Relaxed structures from a DFT study of these cases:
- the etch step (*Si)SiCl3 + Cl2(g) → *SiCl + SiCl4(g) (Cl2 breaking the last Si-Si back bond; once the site has reacted with 2 Cl2) on Si0.5Ge0.5(100)-(2×1), with one Cl on each dimer atom
- the etch step Cl2(g) → Cl (near the surface, with no covalent bond to it) + Cl (on a further Si), with none of the surface's bonds parted (the first reaction of Cl2 near the Si-Si back bond of (*Si)SiCl3; once the site has reacted with 2 Cl2) on Si0.5Ge0.5(100)-(2×1), with one Cl on each dimer atom

They can include metastable forms and reference structures, such as a clean host or a free molecule. Learned potentials proposed many of the starting structures, and made any amorphous part.

A slab (Cl10Ge28H16Si27), relaxed in r2SCAN+rVV10 with the first 32 atoms held:
81
Lattice="11.0667 0 0 0 11.0667 0 0 0 25" pbc="T T F"
H 3.6 0.84 6.01
H 9.13 0.84 6.01
H 4.7 1.92 6.01
H 10.25 1.96 6.03
H 0.81 3.58 6.04
H 6.37 3.6 6.01
H 1.93 4.69 6.02
H 7.49 4.72 6.04
H 9.12 6.34 6.04
H 3.59 6.37 6
H 4.72 7.49 6.03
H 10.25 7.49 6.04
H 0.82 9.11 6.04
H 6.35 9.12 6.04
H 1.93 10.23 6.01
H 7.46 10.23 6.01
Ge 2.77 0 6.95
Ge 8.3 0 6.95
Si 0 2.77 6.95
Ge 5.53 2.77 6.95
Ge 2.77 5.53 6.95
Si 8.3 5.53 6.95
Si 0 8.3 6.95
Si 5.53 8.3 6.95
Si 1.38 1.38 8.34
Ge 6.92 1.38 8.34
Si 4.15 4.15 8.34
Ge 9.68 4.15 8.34
Si 1.38 6.92 8.34
Si 6.92 6.92 8.34
Ge 4.15 9.68 8.34
Ge 9.68 9.68 8.34
Si 2.729 2.797 9.658
Si 0.008 5.523 9.736
Ge 5.547 5.528 9.712
Ge 2.76 8.273 9.734
Si 8.274 8.29 9.687
Si 5.549 11.055 9.679
Ge 11.06 0.043 9.762
Ge 8.328 2.753 9.797
Ge 4.099 1.344 10.963
Si 1.391 9.681 11.045
Si 1.379 4.116 11.105
Si 6.921 4.168 11.092
Ge 9.573 6.868 11.094
Ge 6.975 9.745 11.088
Si 9.713 1.411 11.231
Ge 4.217 6.942 11.196
Ge 5.547 2.711 12.329
Ge 11.047 8.318 12.368
Si 2.747 11.038 12.368
Ge 2.754 5.501 12.542
Si 5.617 8.42 12.504
Si 0.045 2.764 12.566
Si 8.128 5.525 12.56
Ge 8.367 0.012 12.674
Si 1.346 1.188 13.83
Ge 4.013 3.836 13.787
Si 4.156 9.766 13.773
Ge 9.687 4.242 13.876
Ge 1.319 6.927 13.853
Si 6.998 7.183 13.946
Si 9.865 9.656 13.95
Ge 6.794 1.425 13.972
Ge 2.381 8.758 14.999
Si 4.976 0.413 15.145
Ge 3.132 2.021 15.099
Ge 8.973 7.829 15.134
Si 0.634 10.453 15.14
Si 10.628 6.028 15.162
Ge 8.27 2.875 15.304
Cl 5.405 4.341 15.386
Cl 5.674 7.278 15.552
Cl 9.497 1.328 16.201
Cl 2.894 8.143 17.01
Cl 2.626 2.734 17.066
Cl 7.876 4.022 17.101
Cl 0.11 5.528 17.06
Cl 5.471 10.958 17.056
Cl 8.512 8.369 17.172
Cl 0.633 10.65 17.187

A slab (Cl10Ge28H16Si27), relaxed in r2SCAN+rVV10 with the first 32 atoms held:
81
Lattice="11.0667 0 0 0 11.0667 0 0 0 25" pbc="T T F"
H 3.6 0.84 6.01
H 9.13 0.84 6.01
H 4.7 1.92 6.01
H 10.25 1.96 6.03
H 0.81 3.58 6.04
H 6.37 3.6 6.01
H 1.93 4.69 6.02
H 7.49 4.72 6.04
H 9.12 6.34 6.04
H 3.59 6.37 6
H 4.72 7.49 6.03
H 10.25 7.49 6.04
H 0.82 9.11 6.04
H 6.35 9.12 6.04
H 1.93 10.23 6.01
H 7.46 10.23 6.01
Ge 2.77 0 6.95
Ge 8.3 0 6.95
Si 0 2.77 6.95
Ge 5.53 2.77 6.95
Ge 2.77 5.53 6.95
Si 8.3 5.53 6.95
Si 0 8.3 6.95
Si 5.53 8.3 6.95
Si 1.38 1.38 8.34
Ge 6.92 1.38 8.34
Si 4.15 4.15 8.34
Ge 9.68 4.15 8.34
Si 1.38 6.92 8.34
Si 6.92 6.92 8.34
Ge 4.15 9.68 8.34
Ge 9.68 9.68 8.34
Si 5.53 0.025 9.737
Si 2.736 2.788 9.675
Si 0.044 5.507 9.671
Ge 5.542 5.524 9.711
Ge 2.757 8.267 9.74
Si 8.269 8.297 9.669
Ge 0.002 0.041 9.763
Ge 8.32 2.741 9.797
Ge 9.707 6.919 10.96
Ge 4.145 1.468 11.097
Si 1.307 4.07 11.072
Si 6.93 4.177 11.087
Si 1.421 9.706 11.056
Ge 6.922 9.675 11.111
Si 9.709 1.399 11.228
Ge 4.154 6.874 11.204
Si 8.332 5.55 12.313
Ge 0.006 8.335 12.372
Si 2.779 11.055 12.388
Ge 2.629 5.434 12.505
Si 5.557 8.31 12.544
Si 0.021 2.735 12.615
Ge 5.542 2.938 12.57
Ge 8.339 11.048 12.606
Si 7.139 6.998 13.685
Si 4.151 9.727 13.786
Si 1.372 1.168 13.877
Ge 6.821 1.38 13.934
Ge 9.638 4.275 13.87
Ge 1.293 6.911 13.885
Si 9.825 9.666 13.911
Ge 3.792 3.988 14.077
Ge 2.366 8.757 15.019
Si 5.046 0.345 15.142
Cl 6.293 5.728 15.061
Ge 8.881 7.849 15.059
Si 0.581 10.42 15.142
Ge 3.185 1.919 15.199
Si 10.549 6.062 15.167
Ge 8.217 2.839 15.278
Cl 3.45 5.264 15.864
Cl 9.791 1.692 16.223
Cl 7.133 3.459 17.041
Cl 3.019 8.327 17.033
Cl 8.118 8.266 17.032
Cl 5.6 10.905 17.036
Cl 10.952 5.54 17.098
Cl 0.338 10.412 17.183
Cl 2.627 2.243 17.25

A slab (Cl12Ge28H16Si28), relaxed in r2SCAN+rVV10 with the first 32 atoms held:
84
Lattice="11.0667 0 0 0 11.0667 0 0 0 30" pbc="T T F"
H 3.6 0.84 6.01
H 9.13 0.84 6.01
H 4.7 1.92 6.01
H 10.25 1.96 6.03
H 0.81 3.58 6.04
H 6.37 3.6 6.01
H 1.93 4.69 6.02
H 7.49 4.72 6.04
H 9.12 6.34 6.04
H 3.59 6.37 6
H 4.72 7.49 6.03
H 10.25 7.49 6.04
H 0.82 9.11 6.04
H 6.35 9.12 6.04
H 1.93 10.23 6.01
H 7.46 10.23 6.01
Ge 2.77 0 6.95
Ge 8.3 0 6.95
Si 0 2.77 6.95
Ge 5.53 2.77 6.95
Ge 2.77 5.53 6.95
Si 8.3 5.53 6.95
Si 0 8.3 6.95
Si 5.53 8.3 6.95
Si 1.38 1.38 8.34
Ge 6.92 1.38 8.34
Si 4.15 4.15 8.34
Ge 9.68 4.15 8.34
Si 1.38 6.92 8.34
Si 6.92 6.92 8.34
Ge 4.15 9.68 8.34
Ge 9.68 9.68 8.34
Si 2.734 2.785 9.656
Ge 5.551 5.539 9.725
Si 11.043 5.542 9.683
Ge 2.788 8.27 9.738
Si 8.253 8.277 9.686
Si 5.551 11.041 9.738
Ge 0.011 0.044 9.752
Ge 8.328 2.761 9.791
Ge 4.159 1.43 11.038
Si 1.272 4.086 10.991
Si 1.457 9.725 11.028
Si 6.987 4.231 11.1
Ge 9.608 6.901 11.067
Si 9.697 1.388 11.2
Ge 4.212 6.927 11.237
Ge 6.874 9.569 11.166
Ge 2.601 5.479 12.349
Ge 0.015 8.373 12.303
Ge 5.632 2.853 12.43
Si 2.83 11.049 12.388
Si 0.021 2.757 12.538
Ge 8.343 10.971 12.524
Si 8.222 5.576 12.572
Si 5.598 8.237 12.794
Ge 3.925 4.037 13.738
Si 1.422 1.272 13.77
Ge 6.845 1.269 13.847
Ge 1.304 6.951 13.773
Ge 9.712 4.249 13.904
Si 9.853 9.68 13.85
Si 4.138 9.75 13.91
Si 7.028 6.87 14.239
Ge 2.245 8.813 15.02
Ge 3.201 2.158 15.075
Ge 9.047 7.882 15.135
Si 0.572 10.594 15.058
Si 4.988 0.494 15.152
Ge 8.195 2.776 15.155
Cl 4.048 5.777 15.159
Si 10.682 6.052 15.155
Cl 6.332 3.661 15.986
Si 6.325 6.318 16.553
Cl 5.901 8.347 16.741
Cl 9.111 2.014 16.926
Cl 0.575 0.053 17.034
Cl 0.355 5.479 16.968
Cl 5.451 0.349 17.137
Cl 2.766 2.841 17.063
Cl 2.552 8.294 17.091
Cl 9.108 8.91 17.058
Cl 8.157 5.859 17.43
Cl 5.096 5.627 18.075

A slab (Cl14Ge28H16Si28), relaxed in r2SCAN+rVV10 with the first 32 atoms held:
86
Lattice="11.0667 0 0 0 11.0667 0 0 0 30" pbc="T T F"
H 3.6 0.84 6.01
H 9.13 0.84 6.01
H 4.7 1.92 6.01
H 10.25 1.96 6.03
H 0.81 3.58 6.04
H 6.37 3.6 6.01
H 1.93 4.69 6.02
H 7.49 4.72 6.04
H 9.12 6.34 6.04
H 3.59 6.37 6
H 4.72 7.49 6.03
H 10.25 7.49 6.04
H 0.82 9.11 6.04
H 6.35 9.12 6.04
H 1.93 10.23 6.01
H 7.46 10.23 6.01
Ge 2.77 0 6.95
Ge 8.3 0 6.95
Si 0 2.77 6.95
Ge 5.53 2.77 6.95
Ge 2.77 5.53 6.95
Si 8.3 5.53 6.95
Si 0 8.3 6.95
Si 5.53 8.3 6.95
Si 1.38 1.38 8.34
Ge 6.92 1.38 8.34
Si 4.15 4.15 8.34
Ge 9.68 4.15 8.34
Si 1.38 6.92 8.34
Si 6.92 6.92 8.34
Ge 4.15 9.68 8.34
Ge 9.68 9.68 8.34
Si 2.734 2.785 9.657
Ge 5.551 5.539 9.725
Si 11.044 5.541 9.682
Ge 2.788 8.27 9.738
Si 8.253 8.278 9.685
Si 5.551 11.041 9.738
Ge 0.011 0.044 9.753
Ge 8.328 2.761 9.79
Ge 4.159 1.43 11.039
Si 1.271 4.086 10.992
Si 1.457 9.725 11.029
Si 6.987 4.23 11.098
Ge 9.61 6.901 11.064
Si 9.697 1.389 11.201
Ge 4.21 6.927 11.237
Ge 6.874 9.571 11.166
Ge 0.015 8.372 12.303
Ge 5.633 2.852 12.431
Ge 2.6 5.478 12.351
Si 2.83 11.049 12.39
Si 0.02 2.757 12.541
Ge 8.342 10.973 12.527
Si 8.226 5.574 12.565
Si 5.596 8.236 12.791
Ge 3.924 4.033 13.737
Si 1.422 1.271 13.773
Ge 1.303 6.95 13.776
Si 9.853 9.68 13.848
Ge 6.844 1.271 13.853
Ge 9.71 4.251 13.905
Si 4.139 9.75 13.912
Si 7.029 6.866 14.227
Ge 2.245 8.813 15.021
Ge 3.201 2.157 15.079
Ge 9.04 7.885 15.131
Si 0.571 10.592 15.058
Si 4.988 0.493 15.158
Ge 8.191 2.782 15.16
Cl 4.048 5.772 15.159
Si 10.678 6.056 15.159
Cl 6.331 3.661 16.007
Si 6.314 6.324 16.535
Cl 5.873 8.356 16.661
Cl 9.119 2.017 16.924
Cl 0.572 0.046 17.036
Cl 0.345 5.481 16.974
Cl 9.072 8.935 17.046
Cl 5.445 0.342 17.144
Cl 2.765 2.844 17.065
Cl 2.548 8.292 17.094
Cl 8.144 5.888 17.431
Cl 5.09 5.667 18.074
Cl 6.761 8.627 20.093
Cl 4.809 9.018 20.063

A slab (Cl14Ge28H16Si28), relaxed in r2SCAN+rVV10 with the first 32 atoms held:
86
Lattice="11.0667 0 0 0 11.0667 0 0 0 30" pbc="T T F"
H 3.6 0.84 6.01
H 9.13 0.84 6.01
H 4.7 1.92 6.01
H 10.25 1.96 6.03
H 0.81 3.58 6.04
H 6.37 3.6 6.01
H 1.93 4.69 6.02
H 7.49 4.72 6.04
H 9.12 6.34 6.04
H 3.59 6.37 6
H 4.72 7.49 6.03
H 10.25 7.49 6.04
H 0.82 9.11 6.04
H 6.35 9.12 6.04
H 1.93 10.23 6.01
H 7.46 10.23 6.01
Ge 2.77 0 6.95
Ge 8.3 0 6.95
Si 0 2.77 6.95
Ge 5.53 2.77 6.95
Ge 2.77 5.53 6.95
Si 8.3 5.53 6.95
Si 0 8.3 6.95
Si 5.53 8.3 6.95
Si 1.38 1.38 8.34
Ge 6.92 1.38 8.34
Si 4.15 4.15 8.34
Ge 9.68 4.15 8.34
Si 1.38 6.92 8.34
Si 6.92 6.92 8.34
Ge 4.15 9.68 8.34
Ge 9.68 9.68 8.34
Si 2.734 2.785 9.657
Ge 5.551 5.539 9.725
Si 11.043 5.542 9.683
Ge 2.788 8.27 9.737
Si 8.254 8.277 9.687
Si 5.55 11.041 9.738
Ge 0.01 0.045 9.752
Ge 8.327 2.762 9.79
Ge 4.159 1.431 11.039
Si 1.271 4.087 10.993
Si 1.457 9.726 11.026
Si 6.987 4.231 11.099
Ge 9.609 6.899 11.068
Si 9.696 1.389 11.199
Ge 4.211 6.928 11.236
Ge 6.874 9.57 11.165
Ge 0.018 8.372 12.3
Ge 5.632 2.855 12.432
Ge 2.601 5.481 12.352
Si 2.828 11.05 12.388
Si 0.018 2.757 12.539
Ge 8.342 10.973 12.523
Si 8.223 5.572 12.573
Si 5.596 8.237 12.791
Ge 3.925 4.04 13.742
Si 1.42 1.271 13.77
Ge 6.845 1.27 13.849
Ge 1.304 6.953 13.775
Si 9.854 9.68 13.843
Ge 9.709 4.244 13.911
Si 4.135 9.75 13.909
Si 7.027 6.87 14.234
Ge 2.242 8.815 15.025
Si 4.984 0.496 15.147
Ge 3.197 2.159 15.074
Ge 9.046 7.882 15.125
Si 0.567 10.594 15.058
Ge 8.19 2.774 15.169
Cl 4.044 5.775 15.171
Si 10.681 6.052 15.152
Cl 6.325 3.666 15.988
Si 6.325 6.33 16.55
Cl 5.898 8.358 16.72
Cl 0.556 0.056 17.032
Cl 9.079 2.012 16.955
Cl 0.356 5.485 16.966
Cl 9.105 8.91 17.044
Cl 5.449 0.347 17.129
Cl 2.765 2.838 17.065
Cl 2.556 8.305 17.098
Cl 8.161 5.865 17.42
Cl 5.107 5.649 18.086
Cl 7.393 10.243 19.958
Cl 7.165 8.278 20.166

A slab (Cl14Ge28H16Si28), relaxed in r2SCAN+rVV10 with the first 32 atoms held:
86
Lattice="11.0667 0 0 0 11.0667 0 0 0 30" pbc="T T F"
H 3.6 0.84 6.01
H 9.13 0.84 6.01
H 4.7 1.92 6.01
H 10.25 1.96 6.03
H 0.81 3.58 6.04
H 6.37 3.6 6.01
H 1.93 4.69 6.02
H 7.49 4.72 6.04
H 9.12 6.34 6.04
H 3.59 6.37 6
H 4.72 7.49 6.03
H 10.25 7.49 6.04
H 0.82 9.11 6.04
H 6.35 9.12 6.04
H 1.93 10.23 6.01
H 7.46 10.23 6.01
Ge 2.77 0 6.95
Ge 8.3 0 6.95
Si 0 2.77 6.95
Ge 5.53 2.77 6.95
Ge 2.77 5.53 6.95
Si 8.3 5.53 6.95
Si 0 8.3 6.95
Si 5.53 8.3 6.95
Si 1.38 1.38 8.34
Ge 6.92 1.38 8.34
Si 4.15 4.15 8.34
Ge 9.68 4.15 8.34
Si 1.38 6.92 8.34
Si 6.92 6.92 8.34
Ge 4.15 9.68 8.34
Ge 9.68 9.68 8.34
Si 2.734 2.785 9.655
Ge 5.551 5.539 9.725
Si 11.042 5.542 9.684
Ge 2.789 8.27 9.738
Si 8.253 8.278 9.685
Si 5.55 11.041 9.739
Ge 0.011 0.044 9.752
Ge 8.327 2.762 9.791
Ge 4.157 1.431 11.039
Si 1.271 4.085 10.989
Si 1.457 9.724 11.027
Si 6.988 4.232 11.101
Ge 9.607 6.903 11.067
Si 9.696 1.388 11.199
Ge 4.213 6.927 11.237
Ge 6.876 9.569 11.167
Ge 2.603 5.477 12.345
Ge 0.017 8.373 12.303
Ge 5.632 2.852 12.429
Si 2.828 11.05 12.388
Si 0.02 2.755 12.536
Ge 8.345 10.97 12.526
Si 8.222 5.578 12.573
Si 5.599 8.237 12.795
Ge 3.927 4.04 13.736
Si 1.42 1.27 13.773
Ge 6.848 1.271 13.847
Ge 1.309 6.95 13.77
Ge 9.712 4.249 13.898
Si 9.859 9.681 13.852
Si 4.139 9.751 13.908
Si 7.032 6.873 14.247
Ge 2.248 8.811 15.019
Si 4.984 0.499 15.145
Ge 3.198 2.164 15.072
Ge 8.197 2.779 15.148
Si 10.688 6.048 15.15
Ge 9.057 7.88 15.133
Si 0.576 10.592 15.066
Cl 4.053 5.776 15.152
Cl 6.346 3.656 16.004
Si 6.343 6.34 16.571
Cl 5.927 8.368 16.76
Cl 9.14 1.993 16.892
Cl 0.596 0.039 17.046
Cl 0.359 5.474 16.962
Cl 5.408 0.358 17.146
Cl 2.765 2.845 17.061
Cl 2.57 8.282 17.085
Cl 9.132 8.901 17.058
Cl 8.167 5.866 17.448
Cl 5.099 5.641 18.072
Cl 7.637 10.968 19.513
Cl 8.797 10.971 21.134
